Orthorhombic Ni3B2 from first principles

Ni3B2 was built from Ir3B2 (Imma; itself a constructed crystal) by replacing Ir by Ni.

How was it computed?
VASP relaxed the cell in r2SCAN, with PBE PAW potentials (B, Ni), a 520 eV cutoff, Gaussian smearing of 0.1 eV. A copy was also relaxed with PBEsol (VASP) and the machine-learned potential PET-OMat-S.

Computing times, on virtual CPUs of a shared Intel Xeon server
Method | k-points | One run
r2SCAN (VASP) | 11×11×11 | not given
r2SCAN (GPAW) | 11×11×11 | 57 min on 8 CPUs
PBEsol (VASP) | 11×11×11 | not given
PET-OMat-S | n/a | under 1 s on 1 CPU
One run is the wall time to compute the 10-atom cell from scratch, at fixed geometry with those k-points, plus any analysis of its bands, orbitals and charges, which differs between methods.

A machine-learned potential finds that this structure, once disturbed, distorts and gains at least 132 meV per atom. The properties listed below are for a state with no moment on Ni. The density of states is a broadened average over interpolated bands, and can be 20% or more from the value at the Fermi level itself.

What does the calculation predict?
Method | Formation energy (eV/atom) | Volume per atom (Å³) | Density of states at E_F (states/eV per atom)
r2SCAN | 0.012 | 9.26 | 0.31
PBEsol | −0.033 | 9.14 | 0.37
PET-OMat-S | 0.003 | 9.40 | n/a

It has no band gap in r2SCAN, and the states at the Fermi level are mainly Ni d.

What is known of its stability?
At 0 K, PET-OMat-S finds it unstable against strain.

Where are the atoms?
The crystal is orthorhombic (Imma). Its primitive cell in extended XYZ format, in Å:
10
Lattice="0 0 2.714 0 5.3504 0 -6.3736 -2.6752 -1.357" pbc="T T T"
B -0.77 1.338 1.357
B -5.604 1.338 0
B -1.633 4.013 0
B -4.74 -1.338 1.357
Ni 0 2.675 0
Ni 0 0 0
Ni -2.177 0.003 1.357
Ni -4.197 2.673 0
Ni -2.177 2.673 1.357
Ni -4.197 0.003 0